Relaxed structures from a DFT study of the aqueous equilibrium [Cu(C2H8N2)(H2O)]⁺ ⇌ [Cu(C2H8N2)(OH)] + H⁺; ligand, in any protonation state: ethylenediamine

They can include metastable forms and fragments. Learned potentials proposed many of the starting structures.

A dissolved species (2 C, 1 Cu, 10 H, 2 N and 1 O atoms, charge +1, singlet), relaxed in B3LYP-D4 in a continuum of water:
16
pbc="F F F"
Cu 1.057 -0.438 0.591
N -0.676 -1.236 -0.287
C -1.564 -0.076 -0.51
C -0.75 1.129 -0.974
N 0.328 1.418 -0.004
H -1.151 -1.954 0.262
H -0.435 -1.674 -1.18
H -2.059 0.159 0.446
H -2.353 -0.293 -1.249
H -0.28 0.905 -1.944
H -1.419 1.993 -1.117
H -0.051 1.914 0.807
H 1.024 2.042 -0.415
O 2.67 -1.21 1.491
H 3.125 -0.63 2.122
H 2.533 -2.049 1.962

A dissolved species (2 C, 1 Cu, 12 H, 2 N and 2 O atoms, charge +1, singlet), relaxed in B3LYP-D4 in a continuum of water:
19
pbc="F F F"
Cu 0.324 0.913 -0.165
N -1.559 -0.029 -0.298
C -1.606 -0.956 0.852
C -0.244 -1.609 1.068
N 0.797 -0.577 1.256
H -1.609 -0.555 -1.174
H -2.372 0.587 -0.292
H -2.37 -1.741 0.722
H -1.88 -0.373 1.746
H 0.025 -2.202 0.18
H -0.303 -2.302 1.925
H 1.727 -0.986 1.153
H 0.755 -0.205 2.208
O 1.416 0.075 -2.11
O 0.963 2.872 -0.401
H 0.97 0.416 -2.902
H 2.315 0.434 -2.171
H 1.925 2.98 -0.337
H 0.725 3.256 -1.26

A dissolved species (2 C, 1 Cu, 12 H, 2 N and 2 O atoms, charge +1, singlet), relaxed in B3LYP-D4 in a continuum of water:
19
pbc="F F F"
Cu -0.315 -1.424 -0.791
N 1.148 -0.161 -1.118
C 1.664 0.713 -0.03
C 0.689 1.789 0.425
N -0.455 1.271 1.194
H 1.932 -0.717 -1.471
H 0.876 0.433 -1.909
H 1.949 0.073 0.82
H 2.577 1.22 -0.381
H 1.272 2.518 1.016
H 0.3 2.33 -0.454
H -0.119 0.754 2.011
H -1.572 0.374 0.339
O -2.149 -0.217 -0.26
O -1.277 -3.171 -0.706
H -0.996 2.054 1.566
H -2.753 -0.686 0.336
H -2.021 -3.19 -0.08
H -0.749 -3.961 -0.507

A dissolved species (2 C, 1 Cu, 12 H, 2 N and 2 O atoms, charge +1, singlet), relaxed in B3LYP-D4 in a continuum of water:
19
pbc="F F F"
Cu -0.212 1.608 -0.077
N -0.991 0.203 -1.208
C -0.38 -1.148 -1.326
C -0.327 -1.926 -0.014
N 0.829 -1.579 0.831
H -1.058 0.601 -2.149
H -1.965 0.088 -0.909
H -0.965 -1.738 -2.05
H 0.634 -1.035 -1.74
H -0.321 -3.001 -0.268
H -1.25 -1.741 0.561
H 0.799 -2.133 1.69
H 1.693 -1.855 0.357
O -0.055 3.562 0.46
O 1.152 0.976 1.508
H 0.802 3.79 0.856
H -0.204 4.224 -0.234
H 0.785 1.129 2.392
H 1.034 -0.024 1.319

A dissolved species (2 C, 1 Cu, 10 H, 2 N and 1 O atoms, charge +1, singlet), relaxed in B3LYP-D4 in a continuum of water:
16
pbc="F F F"
Cu -2.191 -0.08 -0.052
N -0.727 0.826 -0.933
C 0.467 1.212 -0.14
C 1.004 0.101 0.741
N 1.54 -1.058 -0.041
H -0.441 0.255 -1.737
H -1.115 1.677 -1.354
H 1.262 1.579 -0.81
H 0.182 2.037 0.526
H 0.229 -0.297 1.411
H 1.836 0.484 1.346
H 0.806 -1.549 -0.571
H 1.969 -1.755 0.584
O -3.644 -0.873 0.763
H -3.44 -1.795 0.98
H 2.264 -0.764 -0.712

A dissolved species (2 C, 1 Cu, 12 H, 2 N and 2 O atoms, charge +1, singlet), relaxed in B3LYP-D4 in a continuum of water:
19
pbc="F F F"
Cu 0.976 -0.246 -1.052
N 0.239 -1.014 0.579
C 0.228 -0.178 1.805
C -0.551 1.111 1.592
N -1.945 0.835 1.236
H -0.727 -1.282 0.366
H 0.728 -1.892 0.775
H 1.268 0.057 2.075
H -0.217 -0.749 2.638
H -0.443 1.73 2.504
H -0.089 1.676 0.764
H -2.456 0.481 2.048
H -2.418 1.693 0.952
O 0.241 -1.637 -2.831
O 1.973 0.823 -2.378
H 0.161 -2.554 -2.522
H 1.633 0.762 -3.286
H -0.666 -1.388 -3.073
H 2.066 1.773 -2.194

A dissolved species (2 C, 1 Cu, 10 H, 2 N and 1 O atoms, charge +1, singlet), relaxed in B3LYP-D4 in a continuum of water:
16
pbc="F F F"
Cu -1.244 -1.59 0.425
N 0.798 0.224 -1.416
C 0.679 1.257 -0.341
C 0.597 0.67 1.056
N -0.703 0.014 1.351
H 1.62 -0.382 -1.274
H 0.901 0.666 -2.34
H 1.572 1.89 -0.416
H -0.205 1.867 -0.575
H 0.756 1.502 1.759
H 1.404 -0.06 1.215
H -0.704 -0.242 2.345
H -1.452 0.71 1.261
O -1.708 -3.16 -0.414
H -0.03 -0.39 -1.467
H -2.283 -2.976 -1.171

A dissolved species with 12 outer waters (2 C, 1 Cu, 34 H, 2 N and 13 O atoms, charge +1, singlet), relaxed in B3LYP-D4 in a continuum of water:
52
pbc="F F F"
Cu -0.136 0.586 -0.954
N -1.984 0.013 -1.484
C -2.768 1.231 -1.772
C -1.927 2.239 -2.555
N -0.677 2.529 -1.833
H -2.423 -0.531 -0.735
H -1.942 -0.595 -2.311
H -3.075 1.675 -0.812
H -3.686 1 -2.339
H -1.664 1.811 -3.536
H -2.531 3.144 -2.741
H -0.847 3.147 -1.034
H -0.006 3 -2.439
O 1.661 0.388 -0.135
H 1.85 1.211 0.39
H 1.69 -0.352 0.529
O 0.548 -2.824 -2.159
H 1.331 -2.216 -2.223
H 0.878 -3.695 -2.427
O 0.956 0.515 3.318
H 1.141 0.372 4.258
H 1.212 -0.319 2.854
O -0.748 3.483 1.115
H -0.923 4.22 1.72
H 0.198 3.243 1.27
O -2.571 -1.355 1.25
H -2.201 -0.502 1.573
H -1.793 -1.885 0.971
O 4.008 4.002 2.079
H 4.838 3.5 2.034
H 4.007 4.389 2.969
O 1.779 2.471 1.549
H 2.582 2.998 1.773
H 1.598 1.883 2.318
O -1.589 1.047 2.288
H -0.731 0.841 2.722
H -1.415 1.891 1.817
O 1.579 -1.586 1.689
H 0.865 -2.161 1.293
H 2.358 -2.15 1.8
O -1.478 -1.911 -3.822
H -0.758 -2.282 -3.26
H -2.124 -2.629 -3.902
O 2.625 -1.046 -2.319
H 2.455 -0.449 -1.557
H 3.495 -1.436 -2.147
O -0.373 -2.917 0.454
H -0.077 -2.903 -0.487
H -0.492 -3.867 0.689
O -0.707 -5.583 1.114
H -1.643 -5.836 1.153
H -0.362 -5.799 1.995

A dissolved species with 12 outer waters (2 C, 1 Cu, 36 H, 2 N and 14 O atoms, charge +1, singlet), relaxed in B3LYP-D4 in a continuum of water:
55
pbc="F F F"
Cu 0.102 -0.876 0.265
N -1.93 -1.449 0.411
C -2.169 -1.63 1.853
C -0.967 -2.298 2.519
N 0.264 -1.521 2.271
H -2.065 -2.329 -0.092
H -2.589 -0.782 0.006
H -3.072 -2.232 2.057
H -2.329 -0.637 2.301
H -0.825 -3.304 2.092
H -1.171 -2.421 3.597
H 1.087 -2.074 2.512
H 0.285 -0.696 2.873
O 1.326 -1.186 -1.391
O 0.135 1.417 0.319
H 0.914 -0.782 -2.195
H 2.229 -0.786 -1.283
H 1.074 1.706 0.289
H -0.293 1.715 -0.521
O -0.384 1.587 2.983
H -0.334 1.609 1.995
H -0.67 2.475 3.245
O 2.831 1.926 0.665
H 2.752 1.709 1.637
H 3.219 2.812 0.618
O 0.946 -3.887 -1.463
H 1.17 -2.923 -1.473
H 1.378 -4.256 -2.247
O -1.16 4.487 -3.127
H -0.277 4.811 -3.366
H -1.665 4.531 -3.954
O -2.365 -1.537 -3.131
H -2.815 -0.897 -2.534
H -2.187 -2.34 -2.587
O -0.095 -0.149 -3.449
H 0.208 -0.158 -4.369
H -0.919 -0.715 -3.417
O -1.126 1.96 -2.014
H -1.123 2.846 -2.445
H -0.705 1.331 -2.646
O -1.785 -3.8 -1.639
H -0.799 -3.897 -1.604
H -2.112 -4.624 -2.029
O -3.394 0.505 -1.519
H -4.191 0.941 -1.852
H -2.653 1.136 -1.696
O 2.378 1.226 3.217
H 1.405 1.377 3.248
H 2.764 1.828 3.892
O 3.589 2.91 5.086
H 3.3 3.832 4.995
H 3.379 2.682 6.005
O 3.743 -0.108 -0.9
H 3.499 0.673 -0.342
H 4.196 0.263 -1.672

A dissolved species (2 C, 1 Cu, 9 H, 2 N and 1 O atoms, singlet), relaxed in B3LYP-D4 in a continuum of water:
15
pbc="F F F"
Cu 0.777 -0.201 -1.464
N -0.01 1.452 0.115
C -0.286 0.603 1.279
C -0.872 -0.733 0.836
N 0.052 -1.428 -0.09
H -0.873 1.861 -0.248
H 0.603 2.23 0.363
H -0.978 1.069 2.004
H 0.665 0.424 1.808
H -1.091 -1.355 1.719
H -1.821 -0.564 0.302
H -0.419 -2.228 -0.517
H 0.834 -1.824 0.442
O 1.548 0.668 -2.95
H 1.871 0.027 -3.598

A dissolved species (2 C, 1 Cu, 9 H, 2 N and 1 O atoms, singlet), relaxed in B3LYP-D4 in a continuum of water:
15
pbc="F F F"
Cu 1.127 -0.036 1.305
N 0.817 -0.103 -1.089
C -0.629 -0.334 -1.169
C -1.354 0.452 -0.082
N -0.852 0.071 1.259
H 1.332 -0.797 -1.633
H 1.06 0.812 -1.474
H -1.061 -0.062 -2.149
H -0.814 -1.411 -1.022
H -2.44 0.284 -0.162
H -1.17 1.529 -0.217
H -1.234 -0.844 1.519
H -1.208 0.723 1.962
O 2.931 -0.123 1.869
H 3.493 -0.161 1.082

A dissolved species (2 C, 1 Cu, 9 H, 2 N and 1 O atoms, singlet), relaxed in B3LYP-D4 in a continuum of water:
15
pbc="F F F"
Cu -1.296 -1.709 -0.003
N -1.148 0.139 -0.535
C 0.17 0.604 -1.041
C 1.246 0.489 0.028
N 0.908 1.299 1.202
H -1.866 0.334 -1.239
H -1.396 0.717 0.275
H 0.085 1.653 -1.372
H 0.444 -0.003 -1.916
H 1.328 -0.564 0.347
H 2.215 0.764 -0.433
H 1.019 2.293 0.992
H 1.544 1.094 1.973
O -1.417 -3.502 0.427
H -1.836 -3.608 1.294

A dissolved species (2 C, 1 Cu, 9 H, 2 N and 1 O atoms, singlet), relaxed in B3LYP-D4 in a continuum of water:
15
pbc="F F F"
Cu -0.501 -1.371 1.528
N -0.288 -1.143 -0.375
C 0.785 -0.226 -0.839
C 0.55 1.196 -0.352
N -0.73 1.715 -0.842
H -0.149 -2.064 -0.799
H -1.18 -0.801 -0.749
H 0.826 -0.239 -1.942
H 1.749 -0.596 -0.462
H 1.421 1.808 -0.656
H 0.524 1.2 0.751
H -0.952 2.603 -0.39
H -0.675 1.908 -1.845
O -0.715 -1.529 3.355
H -0.666 -2.46 3.617

A dissolved species with 12 outer waters (2 C, 1 Cu, 33 H, 2 N and 13 O atoms, singlet), relaxed in B3LYP-D4 in a continuum of water:
51
pbc="F F F"
Cu -1.601 -0.074 -1.951
N -1.65 1.579 -2.942
C -0.592 1.782 -3.967
C 0.811 1.658 -3.394
N 1.107 2.726 -2.427
H -2.565 1.662 -3.394
H -1.619 2.344 -2.26
H -0.719 2.773 -4.436
H -0.729 1.022 -4.749
H 0.911 0.689 -2.878
H 1.522 1.653 -4.239
H 1.151 3.627 -2.909
H 2.033 2.578 -2.022
O -1.557 -1.699 -1.057
H -1.31 -1.568 -0.127
O 0.481 2.167 3.497
H 1.262 1.57 3.56
H 0.761 2.912 2.916
O -3.401 -3.539 -0.758
H -2.716 -2.823 -0.949
H -3.2 -4.257 -1.376
O 2.459 0.197 3.592
H 2.629 0.004 2.657
H 1.827 -0.509 3.88
O -0.582 -1.948 1.913
H 0.229 -2.22 1.412
H -1.221 -2.701 1.858
O 0.479 -3.191 -1.843
H 0.875 -2.782 -2.626
H -0.309 -2.609 -1.61
O 0.553 -1.613 4.373
H 0.893 -2.475 4.659
H 0.092 -1.791 3.513
O -0.545 3.087 -0.261
H 0.064 2.918 -1.045
H -0.665 2.215 0.166
O 1.73 -2.403 0.506
H 1.385 -2.724 -0.361
H 1.887 -1.441 0.367
O -0.598 0.779 1.379
H -0.306 1.222 2.213
H -0.731 -0.169 1.601
O 1.829 0.349 0.107
H 0.98 0.584 0.555
H 2.491 0.942 0.49
O -2.428 -3.974 1.763
H -2.017 -4.851 1.803
H -2.808 -3.909 0.849
O 1.02 4.206 1.675
H 1.933 4.189 1.351
H 0.476 3.839 0.928

A dissolved species with 12 outer waters (2 C, 1 Cu, 33 H, 2 N and 13 O atoms, singlet), relaxed in B3LYP-D4 in a continuum of water:
51
pbc="F F F"
Cu -1.157 -0.259 -0.12
N -1.423 1.741 0.977
C -2.383 1.4 2.031
C -3.409 0.393 1.513
N -2.726 -0.805 0.976
H -1.824 2.402 0.307
H -0.577 2.157 1.366
H -2.922 2.279 2.429
H -1.829 0.951 2.871
H -4.108 0.126 2.323
H -3.996 0.846 0.699
H -3.392 -1.399 0.48
H -2.358 -1.369 1.752
O 0.338 -0.169 -1.318
H 0.366 -0.894 -1.972
O 1.492 1.992 2.083
H 1.778 1.902 1.137
H 2.246 2.393 2.54
O -0.502 1.878 -2.777
H -0.675 1.558 -3.675
H -0.198 1.073 -2.247
O -1.142 -4.058 0.801
H -1.82 -3.636 0.251
H -0.328 -4.043 0.241
O 0.378 -2.501 -3.038
H 0.677 -3.098 -2.314
H 1.105 -2.503 -3.678
O 1.506 3.668 -2.283
H 2.094 3.762 -3.047
H 0.775 3.076 -2.589
O 4.305 -0.058 -0.192
H 4.768 -0.225 -1.027
H 3.646 0.651 -0.398
O 2.183 1.609 -0.534
H 2.076 2.394 -1.119
H 1.522 0.944 -0.876
O 1.129 -3.915 -0.766
H 1.745 -4.663 -0.77
H 1.615 -3.151 -0.354
O 2.039 -1.623 0.265
H 1.415 -1.073 -0.283
H 2.923 -1.221 0.104
O -2.584 3.234 -1.564
H -1.851 2.758 -2.023
H -2.384 4.173 -1.69
O -1.064 -2.389 3.07
H -0.321 -1.754 2.953
H -1.012 -2.989 2.293
O 1.153 -0.724 2.724
H 1.508 -1.092 1.881
H 1.203 0.249 2.588
